Relaxed structures from a DFT study of these cases:
- an inhibitor layer of acetic acid (bound by AcOH + OH* → C2H3O2* + H2O) on amorphous MoO3 with 4.1 OH per nm² (a model of molybdenum's native oxide)
- a full inhibitor layer of acetic acid (bound by AcOH + OH* → C2H3O2* + H2O) on amorphous MoO3 with 4.1 OH per nm² (a model of molybdenum's native oxide)

They can include metastable forms and reference structures, such as a clean host or a free molecule. Learned potentials proposed many of the starting structures, and made any amorphous part.

A slab (C2H8Mo24O76), relaxed in r2SCAN+rVV10 with the first 43 atoms held:
110
Lattice="13 0 0 -6.5 11.2583 0 0 0 30" pbc="T T F"
O -2.151 4.494 6
O -0.95 9.185 7.229
O 8.567 1.091 7.396
Mo -2.117 4.834 7.626
O -1.539 6.527 7.747
O 6.435 5.624 7.984
O 9.152 5.327 8.115
O -0.499 4.087 8.322
O 10.257 3.019 8.43
O 5.813 8.746 8.506
O 2.169 2.164 8.592
O 3.189 4.625 8.637
Mo -1.074 8.255 8.609
O 0.763 7.199 8.722
Mo 8.963 1.84 8.828
O 2.924 8.847 8.979
O 7.749 3.328 9.081
Mo 7.602 5.463 9.164
O -2.623 8.65 9.317
O 4.824 2.537 9.488
Mo 2.947 3.269 9.6
O 0.022 9.267 9.84
O 9.829 0.616 9.915
O -0.38 1.605 9.937
O 7.693 7.056 9.885
Mo 1.635 8.255 9.87
Mo -0.291 3.282 9.985
O -5.095 9.765 10.029
O 7.378 1.193 10.089
Mo 6.277 8.704 10.109
O -2.503 11.09 10.23
Mo 6.331 2.698 10.397
O 1.331 3.843 10.587
O 6.424 4.612 10.554
O -1.199 6.78 10.633
O 5.244 7.024 10.683
O 5.21 9.742 10.908
Mo -3.538 9.984 10.949
O 9.081 5.018 10.977
O -1.529 3.874 11.064
O 2.178 7.141 11.236
O 3.85 4.557 11.278
O 2.118 9.838 11.312
O 3.052 2.05 11.432
Mo 9.015 0.253 11.621
O 9.064 2.453 11.709
Mo 4.911 5.755 11.889
O -2.704 8.597 11.983
O 5.961 2.432 12.05
Mo 9.669 4.04 12.28
Mo -1.503 7.234 12.257
O 7.139 8.304 12.409
O -4.081 10.903 12.351
O 10.314 0.204 12.665
O 7.524 0.503 12.846
O 0.162 7.737 12.772
O -2.132 5.749 12.933
O 0.857 2.036 12.988
Mo 2.76 1.707 13.111
O 6.096 5.07 13.09
O 3.917 6.669 13.077
Mo 1.955 7.055 13.214
O 11.108 3.103 13.482
O 4.542 0.743 13.628
O 8.619 4.407 13.622
O 1.474 5.565 13.826
O 3.316 3.107 13.852
Mo 6.279 1.167 13.99
Mo 7.056 8.378 14.144
Mo -0.514 2.269 14.222
O -1.884 7.99 14.456
O 2.191 8.164 14.499
O 6.595 2.841 14.615
O 5.647 9.288 14.675
O 7.032 6.7 14.81
O 11.964 0.739 14.89
O 2.129 0.796 14.901
Mo 6.731 4.758 14.922
O -4.519 9.123 14.859
H 2.808 9.491 15.048
H -2.27 10.73 14.981
O 6.562 0.224 15.346
O 3.273 10.329 15.349
O 0.076 3.241 15.487
H -0.812 4.716 15.787
O 5.31 4.862 15.777
O -2.519 10.367 15.857
O -1.552 5.34 15.963
Mo -2.503 8.341 16.017
O 7.999 4.635 16.221
Mo 4.832 10.46 16.269
O -3.599 6.815 16.383
Mo -4.409 11.091 16.394
O 10.207 2.943 16.466
O -6.131 10.703 16.627
Mo 9.905 4.617 16.722
H 8.602 7.045 17.001
H 10.668 1.482 17.074
O -1.215 8.179 17.064
O 4.82 9.14 17.296
O 10.902 0.568 17.403
O -3.931 9.292 17.487
O 2.451 0.913 17.621
O 7.725 7.599 18.033
C -4.881 8.734 18.256
O 9.957 4.834 18.384
H -5.096 10.582 19.343
C -5.379 9.536 19.407
H 6.54 9.423 19.472
H -4.945 9.102 20.311

A slab (C4H10Mo24O77), relaxed in r2SCAN+rVV10 with the first 43 atoms held:
115
Lattice="13 0 0 -6.5 11.2583 0 0 0 30" pbc="T T F"
O -2.151 4.494 6
O -0.95 9.185 7.229
O 8.567 1.091 7.396
Mo -2.117 4.834 7.626
O -1.539 6.527 7.747
O 6.435 5.624 7.984
O 9.152 5.327 8.115
O -0.499 4.087 8.322
O 10.257 3.019 8.43
O 5.813 8.746 8.506
O 2.169 2.164 8.592
O 3.189 4.625 8.637
Mo -1.074 8.255 8.609
O 0.763 7.199 8.722
Mo 8.963 1.84 8.828
O 2.924 8.847 8.979
O 7.749 3.328 9.081
Mo 7.602 5.463 9.164
O -2.623 8.65 9.317
O 4.824 2.537 9.488
Mo 2.947 3.269 9.6
O 0.022 9.267 9.84
O 9.829 0.616 9.915
O -0.38 1.605 9.937
O 7.693 7.056 9.885
Mo 1.635 8.255 9.87
Mo -0.291 3.282 9.985
O -5.095 9.765 10.029
O 7.378 1.193 10.089
Mo 6.277 8.704 10.109
O -2.503 11.09 10.23
Mo 6.331 2.698 10.397
O 1.331 3.843 10.587
O 6.424 4.612 10.554
O -1.199 6.78 10.633
O 5.244 7.024 10.683
O 5.21 9.742 10.908
Mo -3.538 9.984 10.949
O 9.081 5.018 10.977
O -1.529 3.874 11.064
O 2.178 7.141 11.236
O 3.85 4.557 11.278
O 2.118 9.838 11.312
O 3.036 2.075 11.475
Mo 9.033 0.252 11.634
O 9.092 2.434 11.679
Mo 4.916 5.759 11.89
O -2.718 8.571 11.944
O 6.01 2.464 12.062
Mo 9.682 4.022 12.267
Mo -1.534 7.201 12.258
O 7.093 8.255 12.337
O -4.078 10.908 12.345
O 10.338 0.182 12.667
O 0.105 7.718 12.824
O 7.581 0.528 12.921
O -2.096 5.664 12.927
O 6.129 5.141 13.097
O 3.917 6.677 13.071
Mo 2.801 1.687 13.151
O 0.909 1.957 13.169
Mo 1.974 7.124 13.212
O 4.616 0.786 13.469
O 11.094 3.063 13.493
O 8.616 4.371 13.605
O 3.34 3.084 13.914
Mo 6.277 1.203 13.991
O 1.525 5.686 13.956
Mo 7.118 8.378 14.069
Mo -0.518 2.303 14.317
O -2.212 7.813 14.313
O 2.258 8.342 14.378
O 6.579 2.876 14.63
O -4.514 9.323 14.564
O 5.678 9.196 14.685
O 7.32 6.711 14.799
Mo 6.841 4.812 14.911
O 12.022 0.768 15.034
O 2.474 0.675 15.083
H -2.507 5.652 15.149
H 2.924 9.575 15.058
O 6.401 0.24 15.388
O 0.031 3.322 15.538
O 3.408 10.359 15.456
O 5.413 5.014 15.746
H -1.436 10.509 15.894
Mo -1.884 7.939 15.998
O -0.214 8.001 15.988
O -2.45 5.998 16.055
O -2.196 9.913 16.09
O 8.059 4.605 16.248
Mo 5.001 10.398 16.326
Mo -4.194 10.677 16.309
O -5.967 10.49 16.556
O 10.395 3.259 16.848
O -3.911 8.495 16.976
H 11.012 1.414 17.267
O 4.908 9.06 17.334
O 11.15 0.485 17.544
Mo 9.551 4.588 17.497
O 2.761 0.137 17.76
C -4.467 7.811 17.938
O 8.671 6.584 18.038
O -1.68 7.495 18.076
H 6.712 8.699 18.531
O -1.904 5.342 18.619
O 8.785 3.951 18.848
C -1.375 6.487 18.764
C 7.712 8.544 18.943
H -4.862 9.523 19.157
H 0.638 6.723 19.295
C -0.322 6.635 19.81
H 7.623 7.942 19.843
H -0.479 7.562 20.359
H -0.301 5.777 20.475

A slab (C8H14Mo24O79), relaxed in r2SCAN+rVV10 with the first 43 atoms held:
125
Lattice="13 0 0 -6.5 11.2583 0 0 0 30" pbc="T T F"
O -2.151 4.494 6
O -0.95 9.185 7.229
O 8.567 1.091 7.396
Mo -2.117 4.834 7.626
O -1.539 6.527 7.747
O 6.435 5.624 7.984
O 9.152 5.327 8.115
O -0.499 4.087 8.322
O 10.257 3.019 8.43
O 5.813 8.746 8.506
O 2.169 2.164 8.592
O 3.189 4.625 8.637
Mo -1.074 8.255 8.609
O 0.763 7.199 8.722
Mo 8.963 1.84 8.828
O 2.924 8.847 8.979
O 7.749 3.328 9.081
Mo 7.602 5.463 9.164
O -2.623 8.65 9.317
O 4.824 2.537 9.488
Mo 2.947 3.269 9.6
O 0.022 9.267 9.84
O 9.829 0.616 9.915
O -0.38 1.605 9.937
O 7.693 7.056 9.885
Mo 1.635 8.255 9.87
Mo -0.291 3.282 9.985
O -5.095 9.765 10.029
O 7.378 1.193 10.089
Mo 6.277 8.704 10.109
O -2.503 11.09 10.23
Mo 6.331 2.698 10.397
O 1.331 3.843 10.587
O 6.424 4.612 10.554
O -1.199 6.78 10.633
O 5.244 7.024 10.683
O 5.21 9.742 10.908
Mo -3.538 9.984 10.949
O 9.081 5.018 10.977
O -1.529 3.874 11.064
O 2.178 7.141 11.236
O 3.85 4.557 11.278
O 2.118 9.838 11.312
O 2.997 2.072 11.475
Mo 8.995 0.261 11.629
O 9.078 2.439 11.644
Mo 4.907 5.77 11.889
O -2.682 8.598 12.028
O 5.984 2.49 12.062
O 7.251 8.259 12.213
Mo 9.686 4.014 12.253
Mo -1.525 7.195 12.262
O -4.079 10.911 12.335
O 10.327 0.222 12.629
O 0.127 7.673 12.849
O 7.545 0.572 12.937
O -2.15 5.697 12.914
O 0.756 1.839 13.023
Mo 2.683 1.696 13.143
O 6.177 5.278 13.073
O 3.858 6.618 13.081
Mo 1.889 6.836 13.194
O 4.557 0.91 13.545
O 11.069 3 13.519
O 1.37 5.27 13.511
O 8.609 4.322 13.582
O 3.116 3.124 13.912
Mo 7.281 8.333 13.948
Mo 6.244 1.347 13.966
Mo -0.628 2.039 14.248
O -4.423 9.352 14.475
O 6.483 3.047 14.571
O -1.993 7.752 14.646
O 5.756 8.966 14.558
O 7.626 6.707 14.697
O 2.094 7.636 14.701
O 11.801 0.495 14.937
Mo 6.923 4.898 14.9
O 2.164 0.752 15
H 2.862 9.005 14.981
O 3.4 9.852 15.003
O 0.091 9.207 15.449
O 6.397 0.574 15.471
O 0.028 2.884 15.538
O 5.529 5.287 15.741
O -2.286 10.422 15.727
H -1.621 11.146 15.802
Mo -1.42 8.703 15.948
O -1.513 5.077 16.097
Mo 4.829 10.112 16.101
O 8.119 4.618 16.223
H 1.024 5.624 16.154
Mo -4.358 10.725 16.227
O 6.942 10.256 16.413
O 10.022 2.78 16.75
O -3.583 8.723 16.928
C -0.766 4.976 17.108
C 0.704 5.164 17.086
O 4.801 8.773 17.1
H 1.173 4.185 17.174
H 6.816 7.375 17.234
O 3.208 11.006 17.21
Mo 9.763 4.362 17.291
O -3.409 6.573 17.251
C -4.087 7.608 17.361
O -0.855 7.533 17.477
O 2.518 0.226 17.679
O 11.725 0.239 17.693
H 1.006 5.766 17.94
C 10.492 0.372 17.986
C 7.568 7.597 17.997
O -1.105 9.591 18.125
O -1.364 4.66 18.207
C -0.787 8.434 18.428
H 7.318 8.561 18.432
H 7.527 6.798 18.735
O 9.143 4.201 18.851
H 9.036 1.507 19.019
C 10.037 1.114 19.178
H 10.731 1.917 19.414
H 0.754 7.86 19.735
C -0.331 7.986 19.766
H 10.013 0.414 20.018
H -0.767 7.014 19.999
H -0.583 8.729 20.517

A slab (C10H16Mo24O80), relaxed in r2SCAN+rVV10 with the first 43 atoms held:
130
Lattice="13 0 0 -6.5 11.2583 0 0 0 30" pbc="T T F"
O -2.151 4.494 6
O -0.95 9.185 7.229
O 8.567 1.091 7.396
Mo -2.117 4.834 7.626
O -1.539 6.527 7.747
O 6.435 5.624 7.984
O 9.152 5.327 8.115
O -0.499 4.087 8.322
O 10.257 3.019 8.43
O 5.813 8.746 8.506
O 2.169 2.164 8.592
O 3.189 4.625 8.637
Mo -1.074 8.255 8.609
O 0.763 7.199 8.722
Mo 8.963 1.84 8.828
O 2.924 8.847 8.979
O 7.749 3.328 9.081
Mo 7.602 5.463 9.164
O -2.623 8.65 9.317
O 4.824 2.537 9.488
Mo 2.947 3.269 9.6
O 0.022 9.267 9.84
O 9.829 0.616 9.915
O -0.38 1.605 9.937
O 7.693 7.056 9.885
Mo 1.635 8.255 9.87
Mo -0.291 3.282 9.985
O -5.095 9.765 10.029
O 7.378 1.193 10.089
Mo 6.277 8.704 10.109
O -2.503 11.09 10.23
Mo 6.331 2.698 10.397
O 1.331 3.843 10.587
O 6.424 4.612 10.554
O -1.199 6.78 10.633
O 5.244 7.024 10.683
O 5.21 9.742 10.908
Mo -3.538 9.984 10.949
O 9.081 5.018 10.977
O -1.529 3.874 11.064
O 2.178 7.141 11.236
O 3.85 4.557 11.278
O 2.118 9.838 11.312
O 2.94 2.048 11.406
Mo 9.02 0.253 11.635
O 9.115 2.429 11.638
Mo 4.91 5.754 11.904
O -2.598 8.65 11.969
O 5.985 2.472 12.057
Mo 9.695 4.021 12.239
Mo -1.538 7.178 12.263
O -4.089 10.906 12.349
O 7.594 8.368 12.384
O 10.299 0.201 12.714
O 7.528 0.553 12.859
O -2.106 5.622 12.892
O 0.07 7.68 12.871
Mo 2.656 1.713 13.087
O 0.66 1.81 13.077
O 6.096 5.097 13.111
O 3.909 6.658 13.082
Mo 1.993 7.164 13.248
O 11.118 2.931 13.441
O 4.488 0.968 13.508
O 8.605 4.289 13.569
O 2.998 3.187 13.811
Mo 6.218 1.241 13.935
O 1.538 5.789 14.115
Mo 7.283 8.359 14.098
O 5.683 8.854 14.221
Mo -0.648 2.074 14.329
O 2.231 8.451 14.318
O -2.471 7.681 14.416
O 6.542 2.859 14.608
O 7.455 6.61 14.711
O 2.171 0.775 14.862
Mo 6.933 4.806 14.9
O 12.046 0.414 15.242
O 6.367 0.239 15.311
O -4.639 9.305 15.25
O 0.078 3.114 15.421
O -2.372 10.227 15.545
H -1.468 10.606 15.676
O 5.559 5.026 15.826
O 10.356 2.546 15.958
Mo -2.707 8.295 16.003
O 8.18 4.352 16.167
O -1.873 5.238 16.232
H 1.362 9.652 16.285
H 0.577 6.052 16.419
Mo -3.986 11.25 16.403
O -3.883 7.028 16.847
O -1.232 8.125 16.778
O 5.832 9.243 16.846
Mo 5.489 10.873 16.931
Mo 9.73 3.645 17.11
O 0.89 0.114 17.196
O 3.488 1.08 17.231
C -1.089 4.982 17.176
O 3.643 10.727 17.221
C 0.26 5.568 17.338
C 1.462 9.802 17.362
H 0.961 4.783 17.617
O -3.529 9.589 17.639
H 1.121 10.813 17.579
C 2.894 9.656 17.72
H 0.871 9.059 17.888
C 8.665 6.505 17.959
O 11.812 1.428 18.109
O -1.524 4.139 18.064
H 0.225 6.299 18.149
H 6.605 6.682 18.202
O 9.111 2.674 18.336
O 3.416 8.784 18.343
O 9.1 5.424 18.357
H 7.436 8.215 18.398
C 7.502 7.155 18.618
C -3.324 9.398 18.963
O 5.621 10.791 19.092
C 11.914 0.789 19.195
O -2.842 8.367 19.359
H 3.2 0.197 19.544
H 7.527 6.957 19.686
H -4.859 10.658 19.701
C -3.783 10.523 19.837
C 11.757 1.463 20.505
H -0.752 2.435 20.476
H 10.69 1.648 20.653
H -3.562 10.287 20.873
H 12.133 0.844 21.314

A slab (C10H16Mo24O80), relaxed in r2SCAN+rVV10 with the first 43 atoms held:
130
Lattice="13 0 0 -6.5 11.2583 0 0 0 30" pbc="T T F"
O -2.151 4.494 6
O -0.95 9.185 7.229
O 8.567 1.091 7.396
Mo -2.117 4.834 7.626
O -1.539 6.527 7.747
O 6.435 5.624 7.984
O 9.152 5.327 8.115
O -0.499 4.087 8.322
O 10.257 3.019 8.43
O 5.813 8.746 8.506
O 2.169 2.164 8.592
O 3.189 4.625 8.637
Mo -1.074 8.255 8.609
O 0.763 7.199 8.722
Mo 8.963 1.84 8.828
O 2.924 8.847 8.979
O 7.749 3.328 9.081
Mo 7.602 5.463 9.164
O -2.623 8.65 9.317
O 4.824 2.537 9.488
Mo 2.947 3.269 9.6
O 0.022 9.267 9.84
O 9.829 0.616 9.915
O -0.38 1.605 9.937
O 7.693 7.056 9.885
Mo 1.635 8.255 9.87
Mo -0.291 3.282 9.985
O -5.095 9.765 10.029
O 7.378 1.193 10.089
Mo 6.277 8.704 10.109
O -2.503 11.09 10.23
Mo 6.331 2.698 10.397
O 1.331 3.843 10.587
O 6.424 4.612 10.554
O -1.199 6.78 10.633
O 5.244 7.024 10.683
O 5.21 9.742 10.908
Mo -3.538 9.984 10.949
O 9.081 5.018 10.977
O -1.529 3.874 11.064
O 2.178 7.141 11.236
O 3.85 4.557 11.278
O 2.118 9.838 11.312
O 2.987 2.053 11.502
Mo 9.026 0.251 11.629
O 9.075 2.441 11.627
Mo 4.88 5.776 11.916
O 5.959 2.462 12.05
O -2.746 8.564 12.043
Mo -1.536 7.208 12.246
Mo 9.684 4.002 12.256
O -4.057 10.858 12.371
O 10.311 0.205 12.697
O 7.53 0.555 12.791
O 0.077 7.781 12.826
O -2.156 5.737 12.957
O 6.859 8.71 13.013
O 6.104 5.143 13.072
O 3.879 6.686 13.086
Mo 2.756 1.678 13.183
Mo 1.958 7.26 13.228
O 0.839 1.708 13.269
O 11.136 3.007 13.351
O 4.563 0.837 13.598
O 8.611 4.294 13.599
Mo 6.291 1.255 13.939
O 3.146 3.139 13.913
O 1.535 5.931 14.183
O 2.294 8.585 14.225
Mo -0.646 2.152 14.335
O 6.514 2.918 14.56
O 7.474 6.587 14.724
Mo 7.219 8.481 14.655
Mo 6.884 4.844 14.883
O -4.062 8.834 14.861
O -1.752 7.587 15.071
O 11.791 0.719 15.19
O 2.491 0.784 15.209
O 6.713 0.369 15.311
O 0.019 3.203 15.473
O 5.388 7.783 15.469
O 6.698 9.96 15.614
O 5.461 5.055 15.741
O 10.12 2.711 15.828
H 3.325 6.404 16.002
C 4.411 8.246 16.123
O -1.763 10.103 16.088
O 8.029 4.405 16.274
O -1.943 5.21 16.322
Mo -2.605 8.34 16.317
H 0.508 5.958 16.398
O 4.267 9.469 16.446
C 3.39 7.286 16.632
H 2.43 7.782 16.735
Mo 2.411 1.078 16.929
O 8.754 7.299 16.956
Mo 5.683 10.839 17.01
C -1.378 10.924 17.003
Mo 9.636 3.729 17.081
O 4.469 0.709 17.25
O 0.594 0.848 17.188
O 2.641 2.714 17.176
C -1.108 4.874 17.207
C 0.229 5.49 17.339
H 0.48 9.927 17.309
O -3.891 9.976 17.502
H 0.958 4.732 17.62
H 3.729 6.966 17.624
O 10.884 0.543 17.839
O -1.794 7.938 17.753
C -0.188 10.604 17.833
H 10.17 1.221 17.915
H 6.42 6.03 17.879
C 8.461 6.479 17.914
O -1.51 3.966 18.028
H 6.822 0.266 18.109
H 0.172 6.244 18.129
O 9.21 2.609 18.304
O 9.212 5.568 18.303
O 6.205 9.844 18.271
C 7.095 6.63 18.5
H 6.756 7.663 18.471
H -0.546 10.12 18.748
C -3.938 10.329 18.731
O 2.486 0.309 18.968
H 7.073 6.22 19.507
H -3.32 8.475 19.585
C -3.919 9.346 19.846
H -4.95 9.03 20.018
H -3.549 9.816 20.753
